Relaxed structures from a DFT study of Na on Zn's site at the intrinsic stacking fault on (111) in ZnTe (F-43m)

They can include metastable forms and reference structures, such as a clean host or a free molecule. Learned potentials proposed many of the starting structures, and made any amorphous part.

A guest at one site (NaTe96Zn95, charge -1), relaxed in r2SCAN:
192
Lattice="12.9704 -7.4884 0 0 14.9769 0 0 0 28.2747" pbc="T T T"
Te 6.483 -3.744 2.624
Te 10.812 -3.746 2.633
Te 0 0 2.631
Te 4.323 0 2.631
Te 8.645 0.001 2.624
Te 2.162 3.744 2.631
Te 6.482 3.742 2.633
Te 10.811 3.745 2.624
Te -0.001 7.486 2.624
Te 4.324 7.486 2.624
Te 8.648 7.49 2.624
Te 2.162 11.236 2.633
Zn 8.644 -4.99 3.509
Zn 2.162 -1.244 3.524
Zn 6.485 -1.248 3.515
Zn 10.805 -1.247 3.509
Zn 0.004 2.494 3.524
Zn 4.32 2.494 3.524
Zn 8.65 2.499 3.509
Zn 2.162 6.241 3.515
Zn 6.489 6.242 3.509
Zn 10.808 6.24 3.515
Zn 0.001 9.981 3.508
Zn 4.323 9.981 3.509
Te 8.64 -4.986 6.147
Te 10.8 -1.246 6.147
Te 8.654 2.502 6.147
Te 6.494 6.243 6.147
Te 0.002 9.975 6.146
Te 4.321 9.975 6.147
Te 2.162 -1.242 6.163
Te 6.482 -1.247 6.155
Te 0.005 2.493 6.163
Te 4.318 2.493 6.163
Te 2.162 6.237 6.155
Te 10.811 6.242 6.155
Zn 10.8 -6.232 7.032
Zn 8.643 -2.494 7.048
Zn 12.959 -2.493 7.033
Zn 10.809 1.248 7.04
Zn 6.493 1.257 7.033
Zn 4.335 4.995 7.033
Zn 8.651 4.995 7.048
Zn 2.162 8.732 7.048
Zn 6.485 8.736 7.04
Zn 0.003 12.469 7.032
Zn 4.32 12.469 7.033
Zn 2.162 1.248 7.097
Te 10.791 -6.229 9.663
Te 8.644 -2.495 9.687
Te 12.952 -2.487 9.663
Te 2.161 1.248 9.727
Te 10.809 1.248 9.676
Te 6.503 1.259 9.663
Te 4.342 5.002 9.663
Te 8.65 4.994 9.687
Te 2.162 8.733 9.687
Te 6.485 8.736 9.676
Te 0.001 12.459 9.663
Te 4.323 12.46 9.663
Zn 10.807 -3.743 10.588
Zn 4.366 -0.024 10.561
Zn 8.649 0.003 10.578
Zn 12.966 0 10.578
Zn 6.487 3.745 10.588
Zn 10.811 3.74 10.578
Zn 2.162 3.793 10.561
Zn 4.328 7.488 10.578
Zn 8.645 7.492 10.578
Zn 12.927 7.463 10.561
Zn 2.162 11.231 10.588
Zn 6.483 11.229 10.578
Te 10.827 -3.755 13.239
Te 4.507 -0.106 13.153
Te 8.697 -0.017 13.228
Te 12.96 0.051 13.228
Te 6.467 3.733 13.239
Te 10.769 3.709 13.228
Te 2.162 3.956 13.153
Te 12.786 7.382 13.153
Te 4.334 7.539 13.228
Te 8.597 7.472 13.228
Te 6.524 11.198 13.228
Te 2.162 11.254 13.239
Zn 4.375 -2.515 14.103
Zn 8.667 -2.508 14.111
Na 2.162 1.248 14.118
Zn 6.527 1.213 14.104
Zn 10.809 1.248 14.133
Zn 0.01 5.045 14.104
Zn 4.314 5.046 14.104
Zn 8.627 4.981 14.112
Zn 12.918 4.973 14.103
Zn 6.485 8.737 14.133
Zn 10.766 8.701 14.103
Zn 2.162 8.759 14.111
Te 4.328 -2.487 16.776
Te 8.649 -2.497 16.776
Te 6.481 1.24 16.776
Te 10.809 1.248 16.79
Te 0.01 4.992 16.776
Te 4.314 4.992 16.776
Te 8.645 4.991 16.776
Te 12.966 5.001 16.775
Te 2.162 8.739 16.776
Te 6.486 8.737 16.79
Te 10.814 8.728 16.775
Te 2.162 1.248 16.998
Zn 10.817 -3.749 17.646
Zn 6.478 3.74 17.646
Zn 2.162 11.242 17.646
Zn 6.48 -3.738 17.658
Zn 0.002 0.001 17.72
Zn 4.322 0.002 17.719
Zn 8.639 0.002 17.658
Zn 2.162 3.742 17.719
Zn 10.815 3.751 17.658
Zn 0.003 7.48 17.658
Zn 4.321 7.48 17.658
Zn 8.656 7.491 17.658
Te 6.492 -3.744 20.315
Te 10.814 -3.747 20.306
Te 8.651 -0.006 20.315
Te 6.48 3.741 20.306
Te 10.802 3.744 20.315
Te 0.004 7.494 20.315
Te 4.32 7.494 20.315
Te 8.644 7.483 20.315
Te 2.162 11.239 20.306
Te 4.35 -0.015 20.369
Te 2.162 3.775 20.369
Te 12.944 7.473 20.369
Zn 8.653 -4.996 21.186
Zn 6.505 -1.259 21.224
Zn 10.815 -1.251 21.186
Zn 2.162 -1.245 21.201
Zn 0.003 2.495 21.201
Zn 4.321 2.495 21.201
Zn 8.641 2.493 21.186
Zn 6.479 6.237 21.186
Zn 10.79 6.229 21.224
Zn 2.162 6.263 21.224
Zn 0 9.992 21.186
Zn 4.324 9.992 21.186
Te 8.65 -4.994 23.842
Te 10.812 -1.249 23.842
Te 8.644 2.494 23.842
Te 6.482 6.239 23.842
Te 0 9.988 23.842
Te 4.324 9.988 23.842
Te 12.968 -4.991 23.855
Te 6.497 -1.255 23.869
Te 4.326 2.497 23.856
Te 10.797 6.234 23.869
Te 2.162 6.254 23.869
Te 2.162 13.727 23.855
Zn 10.808 -6.241 24.731
Zn 4.325 -2.496 24.731
Zn 8.659 -2.503 24.735
Zn 2.162 1.248 24.729
Zn 6.486 1.247 24.731
Zn 10.809 1.248 24.719
Zn 0 4.993 24.731
Zn 4.323 4.994 24.731
Zn 8.635 4.986 24.735
Zn 6.485 8.737 24.719
Zn 2.162 8.75 24.735
Zn -0.001 12.48 24.731
Te 10.809 -6.241 27.379
Te 4.324 -2.496 27.379
Te 8.653 -2.5 27.381
Te 2.162 1.248 27.378
Te 6.485 1.248 27.379
Te 10.809 1.248 27.369
Te 0 4.992 27.379
Te 4.323 4.992 27.379
Te 8.641 4.989 27.381
Te 2.162 8.743 27.381
Te 6.485 8.737 27.369
Te 0 12.481 27.379
Zn 6.486 -3.745 28.255
Zn 10.813 -3.747 28.266
Zn 0 0 28.261
Zn 4.323 0 28.261
Zn 8.648 0 28.255
Zn 2.162 3.744 28.261
Zn 6.481 3.742 28.266
Zn 10.808 3.743 28.255
Zn 0 7.49 28.255
Zn 4.324 7.49 28.255
Zn 8.646 7.488 28.255
Zn 2.162 11.238 28.266

A guest at one site (NaTe96Zn95, charge -1), relaxed in r2SCAN:
192
Lattice="12.9704 -7.4884 0 0 14.9769 0 0 0 28.2747" pbc="T T T"
Te 6.467 -3.734 2.612
Te 10.809 -3.748 2.622
Te 0 0 2.63
Te 4.321 0.002 2.622
Te 8.647 0 2.633
Te 2.163 3.74 2.622
Te 10.813 3.746 2.622
Te 6.504 3.755 2.611
Te 0 7.467 2.612
Te 4.324 7.488 2.633
Te 8.65 7.491 2.622
Te 2.158 11.234 2.622
Zn 8.627 -4.981 3.483
Zn 10.807 -1.257 3.519
Zn 2.162 -1.248 3.527
Zn 6.479 -1.242 3.518
Zn 0 2.496 3.527
Zn 4.344 2.508 3.483
Zn 8.656 2.499 3.518
Zn 2.164 6.232 3.518
Zn 6.492 6.246 3.518
Zn 10.809 6.241 3.527
Zn 0 9.961 3.483
Zn 4.315 9.987 3.518
Te 8.611 -4.971 6.108
Te 4.36 2.517 6.108
Te 0 9.943 6.109
Te 10.808 -1.263 6.158
Te 2.153 -1.243 6.159
Te 6.473 -1.24 6.158
Te 0 2.485 6.159
Te 8.661 2.503 6.158
Te 2.163 6.225 6.158
Te 6.498 6.249 6.158
Te 10.818 6.246 6.159
Te 4.31 9.991 6.158
Zn 10.76 -6.212 7.023
Zn 8.633 -2.494 7.04
Zn 10.814 1.234 7.04
Zn 2.21 1.276 7.023
Zn 6.495 1.26 7.04
Zn 4.338 4.994 7.04
Zn 2.156 8.723 7.04
Zn 6.476 8.748 7.04
Zn 0 12.425 7.023
Zn 4.308 -2.487 7.057
Zn 0 4.974 7.057
Zn 8.663 5.002 7.057
Te 10.641 -6.144 9.611
Te 2.33 1.345 9.61
Te 0 12.287 9.611
Te 4.304 -2.485 9.7
Te 8.607 -2.467 9.682
Te 10.804 1.199 9.682
Te 6.531 1.268 9.682
Te 0 4.97 9.7
Te 4.364 5.022 9.682
Te 8.667 5.004 9.7
Te 2.167 8.687 9.682
Te 6.44 8.757 9.682
Zn 6.463 -3.731 10.569
Zn 10.757 -3.731 10.553
Na 0.001 0 10.597
Zn 4.362 0.038 10.553
Zn 8.647 0 10.575
Zn 10.823 3.693 10.552
Zn 2.214 3.758 10.553
Zn 6.508 3.757 10.569
Zn 0 7.463 10.569
Zn 4.324 7.488 10.575
Zn 8.609 7.526 10.552
Zn 2.148 11.181 10.553
Te 10.805 -3.754 13.229
Te 6.484 -3.743 13.234
Te 4.317 0.008 13.229
Te 8.647 0 13.235
Te 2.165 3.735 13.229
Te 6.487 3.745 13.234
Te 10.819 3.746 13.229
Te 0 7.486 13.234
Te 4.324 7.488 13.235
Te 8.653 7.496 13.228
Te 2.152 11.234 13.229
Te 0 0 13.46
Zn 4.315 -2.491 14.108
Zn 8.656 -2.5 14.114
Zn 6.477 1.242 14.114
Zn 10.808 1.258 14.114
Zn 0 4.983 14.108
Zn 4.315 4.988 14.114
Zn 8.655 4.997 14.108
Zn 2.163 8.746 14.114
Zn 6.493 8.731 14.114
Zn 10.809 -6.241 14.182
Zn 2.161 1.248 14.182
Zn 0 12.481 14.182
Te 10.787 -6.228 16.84
Te 4.319 -2.494 16.78
Te 8.645 -2.495 16.781
Te 6.488 1.249 16.781
Te 10.809 1.245 16.781
Te 2.184 1.261 16.84
Te 0 4.987 16.78
Te 4.326 4.994 16.781
Te 8.652 4.995 16.78
Te 2.162 8.733 16.781
Te 6.483 8.738 16.781
Te 0 12.455 16.84
Zn 6.481 -3.742 17.659
Zn 10.805 -3.731 17.685
Zn 0.001 0 17.658
Zn 4.338 -0.003 17.685
Zn 8.647 0 17.661
Zn 6.49 3.747 17.659
Zn 10.8 3.733 17.685
Zn 2.167 3.758 17.685
Zn 0.001 7.483 17.659
Zn 4.324 7.488 17.661
Zn 8.633 7.485 17.685
Zn 2.172 11.222 17.685
Te 6.487 -3.745 20.313
Te 10.809 -3.736 20.332
Te 0 0 20.319
Te 4.331 -0.005 20.332
Te 8.647 0 20.314
Te 6.484 3.743 20.313
Te 10.802 3.74 20.332
Te 2.162 3.752 20.332
Te 0 7.49 20.313
Te 4.324 7.488 20.314
Te 8.64 7.484 20.332
Te 2.17 11.228 20.332
Zn 8.647 -4.992 21.198
Zn 6.492 -1.253 21.202
Zn 2.16 -1.247 21.198
Zn 10.81 -1.24 21.202
Zn 0 2.494 21.198
Zn 4.324 2.496 21.198
Zn 8.64 2.492 21.202
Zn 2.162 6.248 21.202
Zn 6.479 6.236 21.202
Zn 10.811 6.241 21.198
Zn 0 9.984 21.198
Zn 4.331 9.981 21.202
Te 8.647 -4.992 23.848
Te 6.489 -1.25 23.849
Te 2.161 -1.248 23.846
Te 10.809 -1.245 23.849
Te 0 2.495 23.846
Te 4.324 2.496 23.848
Te 8.644 2.494 23.849
Te 2.162 6.244 23.849
Te 6.482 6.238 23.849
Te 10.81 6.241 23.846
Te 0 9.984 23.848
Te 4.327 9.982 23.849
Zn 10.809 -6.241 24.73
Zn 4.323 -2.496 24.722
Zn 8.65 -2.497 24.733
Zn 2.162 1.248 24.73
Zn 6.484 1.246 24.733
Zn 10.808 1.25 24.733
Zn 0 4.991 24.722
Zn 4.322 4.992 24.733
Zn 8.648 4.992 24.722
Zn 2.163 8.738 24.733
Zn 6.487 8.734 24.733
Zn 0 12.481 24.73
Te 10.81 -6.241 27.373
Te 4.319 -2.494 27.364
Te 8.647 -2.496 27.376
Te 2.161 1.247 27.373
Te 6.486 1.248 27.376
Te 10.808 1.247 27.376
Te 0 4.987 27.364
Te 4.324 4.993 27.376
Te 8.652 4.995 27.364
Te 2.163 8.736 27.376
Te 6.485 8.736 27.376
Te 0 12.482 27.373
Zn 6.478 -3.74 28.25
Zn 6.493 3.748 28.249
Zn 0 7.48 28.25
Zn 10.81 -3.745 28.258
Zn 0 0 28.265
Zn 4.323 -0.001 28.258
Zn 8.647 0 28.266
Zn 2.161 3.743 28.258
Zn 10.809 3.745 28.258
Zn 4.324 7.488 28.266
Zn 8.648 7.488 28.258
Zn 2.162 11.234 28.258

A guest at one site (NaTe96Zn95, charge -1), relaxed in r2SCAN:
192
Lattice="12.9704 -7.4884 0 0 14.9769 0 0 0 28.2747" pbc="T T T"
Te 6.491 -3.748 2.637
Te 10.809 -3.745 2.635
Te 0 0 2.633
Te 4.323 -0.001 2.635
Te 8.647 0 2.623
Te 2.162 3.744 2.635
Te 6.479 3.74 2.637
Te 10.809 3.744 2.635
Te 0 7.495 2.637
Te 4.324 7.488 2.623
Te 8.647 7.488 2.635
Te 2.162 11.233 2.635
Zn 8.651 -4.995 3.523
Zn 2.161 -1.248 3.518
Zn 6.488 -1.248 3.51
Zn 10.808 -1.246 3.51
Zn 0 2.495 3.518
Zn 4.32 2.493 3.523
Zn 8.646 2.494 3.51
Zn 2.163 6.242 3.51
Zn 6.483 6.24 3.51
Zn 10.81 6.241 3.518
Zn 0 9.989 3.523
Zn 4.325 9.983 3.51
Te 8.651 -4.995 6.165
Te 2.161 -1.248 6.162
Te 6.486 -1.247 6.153
Te 10.807 -1.248 6.153
Te 0 2.494 6.162
Te 4.32 2.494 6.165
Te 8.648 2.494 6.153
Te 2.164 6.24 6.153
Te 6.485 6.242 6.153
Te 10.81 6.241 6.162
Te 0 9.989 6.165
Te 4.323 9.983 6.153
Zn 4.326 -2.497 7.036
Zn 8.645 -2.496 7.041
Zn 6.487 1.249 7.041
Zn 10.81 1.246 7.041
Zn 0 4.994 7.036
Zn 4.326 4.993 7.041
Zn 8.645 4.991 7.036
Zn 2.162 8.734 7.041
Zn 6.484 8.738 7.041
Zn 10.813 -6.243 7.059
Zn 2.159 1.246 7.059
Zn 0 12.484 7.059
Te 10.813 -6.243 9.698
Te 4.328 -2.499 9.673
Te 8.643 -2.494 9.68
Te 2.159 1.246 9.697
Te 10.81 1.243 9.679
Te 6.49 1.251 9.679
Te 0.001 4.997 9.673
Te 4.329 4.994 9.679
Te 8.643 4.99 9.673
Te 2.162 8.731 9.68
Te 6.482 8.739 9.679
Te 0.001 12.485 9.698
Zn 6.485 -3.744 10.583
Zn 10.808 -3.735 10.567
Zn 0.001 0 10.631
Zn 4.332 -0.004 10.567
Zn 8.648 0 10.577
Zn 6.486 3.744 10.583
Zn 10.802 3.739 10.567
Zn 2.163 3.753 10.567
Zn 0.001 7.488 10.583
Zn 4.324 7.488 10.577
Zn 8.639 7.484 10.567
Zn 2.17 11.227 10.567
Te 6.49 -3.747 13.231
Te 10.81 -3.723 13.207
Te 4.342 -0.012 13.206
Te 8.647 0 13.222
Te 6.481 3.741 13.231
Te 10.79 3.734 13.206
Te 2.162 3.766 13.206
Te 0.001 7.493 13.231
Te 4.324 7.488 13.222
Te 8.629 7.477 13.206
Te 2.182 11.222 13.206
Te 0.001 0 13.271
Zn 10.767 -6.216 14.109
Zn 4.327 -2.498 14.133
Zn 8.65 -2.493 14.128
Zn 6.487 1.244 14.128
Zn 10.805 1.248 14.128
Zn 2.205 1.273 14.11
Zn 0 4.995 14.132
Zn 4.321 4.996 14.128
Zn 8.644 4.99 14.132
Zn 2.167 8.737 14.128
Zn 6.484 8.732 14.128
Zn 0 12.431 14.109
Te 10.622 -6.132 16.7
Te 2.349 1.356 16.701
Te 0 12.265 16.7
Te 4.308 -2.487 16.781
Te 8.611 -2.463 16.777
Te 10.798 1.199 16.777
Te 6.533 1.264 16.777
Te 0.001 4.974 16.781
Te 4.361 5.026 16.777
Te 8.663 5.001 16.781
Te 2.173 8.688 16.777
Te 6.438 8.752 16.777
Zn 10.764 -3.723 17.646
Na 0 0 17.642
Zn 4.365 0.03 17.646
Zn 10.814 3.694 17.646
Zn 2.209 3.766 17.646
Zn 8.606 7.517 17.646
Zn 2.157 11.183 17.646
Zn 6.467 -3.733 17.654
Zn 8.647 0 17.675
Zn 6.504 3.755 17.655
Zn 0 7.467 17.654
Zn 4.324 7.489 17.675
Te 6.485 -3.744 20.309
Te 10.817 -3.746 20.309
Te 4.318 -0.006 20.309
Te 8.647 0 20.324
Te 2.154 3.742 20.309
Te 6.486 3.744 20.31
Te 10.806 3.752 20.309
Te 0 7.488 20.309
Te 4.324 7.488 20.324
Te 8.653 7.482 20.309
Te 2.164 11.241 20.309
Te 0 0 20.52
Zn 8.654 -4.997 21.176
Zn 10.811 -1.257 21.187
Zn 2.157 -1.245 21.247
Zn 6.476 -1.245 21.188
Zn 0 2.49 21.247
Zn 4.317 2.492 21.176
Zn 8.654 2.503 21.187
Zn 2.16 6.231 21.188
Zn 6.495 6.243 21.188
Zn 10.814 6.243 21.247
Zn 0 9.993 21.176
Zn 4.317 9.991 21.187
Te 8.651 -4.995 23.838
Te 6.488 -1.254 23.847
Te 10.812 -1.243 23.846
Te 4.32 2.494 23.838
Te 8.641 2.496 23.846
Te 2.159 6.245 23.847
Te 6.482 6.235 23.846
Te 0 9.989 23.838
Te 4.33 9.985 23.846
Te 2.187 -1.263 23.898
Te 0 2.525 23.898
Te 10.783 6.226 23.898
Zn 10.811 -6.241 24.731
Zn 8.653 -2.499 24.718
Zn 2.16 1.247 24.731
Zn 6.48 1.245 24.718
Zn 10.809 1.254 24.718
Zn 4.318 4.989 24.718
Zn 2.162 8.743 24.718
Zn 6.491 8.733 24.718
Zn 0 12.482 24.731
Zn 4.342 -2.507 24.754
Zn 0 5.013 24.754
Zn 8.629 4.982 24.754
Te 10.807 -6.239 27.386
Te 4.335 -2.503 27.4
Te 8.65 -2.498 27.373
Te 2.164 1.249 27.386
Te 6.482 1.246 27.373
Te 10.809 1.252 27.373
Te 0 5.005 27.4
Te 4.32 4.99 27.373
Te 8.636 4.986 27.4
Te 2.162 8.74 27.373
Te 6.488 8.734 27.373
Te 0 12.478 27.385
Zn 8.647 0 28.248
Zn 4.324 7.488 28.248
Zn 6.497 -3.751 28.265
Zn 10.809 -3.743 28.262
Zn 0 0 28.259
Zn 4.324 -0.001 28.262
Zn 2.162 3.745 28.262
Zn 6.474 3.737 28.265
Zn 10.808 3.744 28.262
Zn 0 7.502 28.265
Zn 8.647 7.488 28.262
Zn 2.163 11.232 28.262

A guest at one site (NaTe96Zn95, charge -1), relaxed in r2SCAN:
192
Lattice="12.9704 -7.4884 0 0 14.9769 0 0 0 28.2747" pbc="T T T"
Zn 4.326 -0.001 0.04
Zn 2.162 3.747 0.04
Zn 12.969 7.487 0.04
Te 6.492 -3.745 2.631
Te 10.813 -3.747 2.624
Te 8.651 -0.005 2.631
Te 6.482 3.742 2.624
Te 10.803 3.744 2.631
Te 0.003 7.494 2.631
Te 4.321 7.494 2.631
Te 8.644 7.483 2.631
Te 2.162 11.237 2.624
Te 4.353 -0.017 2.689
Te 2.162 3.777 2.689
Te 12.942 7.472 2.689
Zn 8.653 -4.996 3.503
Zn 6.507 -1.261 3.542
Zn 10.815 -1.251 3.503
Zn 2.162 -1.246 3.517
Zn 0.002 2.495 3.517
Zn 4.323 2.495 3.517
Zn 8.642 2.493 3.503
Zn 6.48 6.238 3.503
Zn 10.788 6.228 3.542
Zn 2.162 6.265 3.542
Zn 0 9.991 3.503
Zn 4.325 9.991 3.503
Te 8.65 -4.994 6.158
Te 12.969 -4.991 6.172
Te 6.498 -1.255 6.187
Te 10.812 -1.25 6.158
Te 4.326 2.497 6.172
Te 8.645 2.494 6.158
Te 6.483 6.239 6.158
Te 10.797 6.233 6.187
Te 2.162 6.254 6.187
Te 0 9.988 6.158
Te 4.324 9.988 6.158
Te 2.162 13.726 6.172
Zn 10.808 -6.241 7.047
Zn 4.325 -2.497 7.047
Zn 2.162 1.248 7.044
Zn 6.487 1.247 7.047
Zn 10.809 1.248 7.034
Zn 0.001 4.994 7.047
Zn 4.324 4.994 7.047
Zn 6.486 8.736 7.034
Zn -0.001 12.48 7.047
Zn 8.66 -2.503 7.052
Zn 8.636 4.985 7.052
Zn 2.162 8.75 7.052
Te 10.809 -6.24 9.694
Te 4.324 -2.497 9.694
Te 8.652 -2.499 9.697
Te 2.162 1.248 9.692
Te 6.486 1.248 9.694
Te 10.809 1.248 9.683
Te 0 4.992 9.694
Te 4.325 4.992 9.694
Te 8.643 4.989 9.697
Te 2.162 8.742 9.697
Te 6.486 8.736 9.683
Te 0.001 12.48 9.694
Zn 10.812 -3.746 10.586
Zn 0.001 0 10.58
Zn 4.324 0 10.58
Zn 8.65 0.001 10.576
Zn 2.162 3.744 10.58
Zn 6.483 3.742 10.586
Zn 10.809 3.742 10.576
Zn -0.001 7.489 10.576
Zn 4.326 7.489 10.576
Zn 8.646 7.489 10.576
Zn 2.162 11.235 10.586
Zn 6.486 11.23 10.576
Te 10.808 -3.744 13.237
Te 0.001 0 13.232
Te 4.323 0 13.232
Te 8.648 0.003 13.228
Te 12.967 -0.001 13.228
Te 2.162 3.743 13.232
Te 6.487 3.745 13.237
Te 10.812 3.741 13.228
Te 4.328 7.487 13.228
Te 8.646 7.492 13.228
Te 2.162 11.231 13.237
Te 6.483 11.229 13.228
Zn 4.325 -2.496 14.128
Zn 8.64 -2.493 14.118
Zn 2.162 1.248 14.134
Zn 6.485 1.246 14.128
Zn 10.809 1.248 14.133
Zn 0.002 4.993 14.128
Zn 4.322 4.993 14.128
Zn 8.654 4.996 14.118
Zn 2.162 8.728 14.118
Zn 6.485 8.736 14.133
Zn 10.809 8.735 14.128
Zn -0.001 12.481 14.128
Te 10.812 -6.238 16.773
Te 4.32 -2.495 16.773
Te 8.629 -2.485 16.763
Te 2.162 1.248 16.78
Te 10.809 1.248 16.782
Te 6.483 1.251 16.773
Te -0.001 4.989 16.773
Te 4.325 4.989 16.773
Te 8.666 5.003 16.762
Te 2.162 8.715 16.763
Te 6.486 8.737 16.782
Te 0.004 12.482 16.773
Zn 10.788 -3.732 17.64
Zn 6.507 3.756 17.64
Zn 2.162 11.209 17.64
Zn 0.001 0 17.682
Zn 4.324 0 17.682
Zn 8.641 0.006 17.673
Zn 12.969 -0.008 17.673
Zn 2.162 3.744 17.682
Zn 10.817 3.747 17.673
Zn 4.326 7.48 17.673
Zn 8.653 7.494 17.673
Zn 6.478 11.235 17.673
Te 10.773 -3.723 20.264
Te 0.01 0.005 20.312
Te 4.315 0.005 20.312
Te 8.636 0.009 20.311
Te 12.969 -0.014 20.311
Te 2.162 3.734 20.312
Te 10.822 3.75 20.311
Te 6.521 3.765 20.264
Te 4.326 7.475 20.311
Te 8.658 7.497 20.311
Te 2.162 11.192 20.264
Te 6.472 11.238 20.311
Zn 8.639 -4.981 21.195
Zn 12.923 -4.965 21.177
Zn 6.471 -1.239 21.206
Zn 10.795 -1.246 21.195
Zn 4.371 2.524 21.177
Zn 8.656 2.507 21.195
Zn 2.162 6.223 21.206
Zn 6.499 6.242 21.195
Zn 10.824 6.249 21.206
Zn 0.005 9.972 21.195
Zn 4.318 9.972 21.195
Zn 2.162 13.674 21.177
Te 12.806 -4.897 23.765
Te 6.468 -1.238 23.848
Te 10.771 -1.219 23.838
Te 12.964 2.449 23.838
Te 8.691 2.514 23.838
Te 4.489 2.592 23.765
Te 2.162 6.221 23.848
Te 6.523 6.269 23.838
Te 10.826 6.251 23.848
Te 4.33 9.938 23.838
Te 8.603 10.003 23.838
Te 2.162 13.538 23.765
Zn 10.773 -6.207 24.7
Zn 8.626 -2.484 24.716
Zn 12.924 -2.482 24.7
Zn 10.809 1.248 24.727
Zn 6.521 1.281 24.7
Zn 4.37 5.007 24.7
Zn 8.668 5.005 24.716
Zn 2.162 8.713 24.716
Zn 6.485 8.736 24.727
Zn 0.011 12.434 24.7
Zn 4.313 12.434 24.701
Na 2.163 1.248 24.756
Te 10.815 -6.246 27.367
Te 4.325 -2.488 27.367
Te 8.648 -2.496 27.372
Te 6.48 1.243 27.367
Te 10.809 1.248 27.38
Te 0.008 4.99 27.367
Te 4.316 4.99 27.367
Te 8.647 4.992 27.372
Te 2.162 8.737 27.372
Te 6.486 8.737 27.38
Te -0.001 12.489 27.367
Te 2.162 1.248 27.618
Zn 6.478 -3.738 28.246
Zn 10.817 -3.749 28.238
Zn 8.638 0.004 28.246
Zn 6.478 3.74 28.238
Zn 10.817 3.75 28.246
Zn 0.002 7.478 28.246
Zn 4.323 7.478 28.246
Zn 8.657 7.493 28.246
Zn 2.162 11.242 28.238
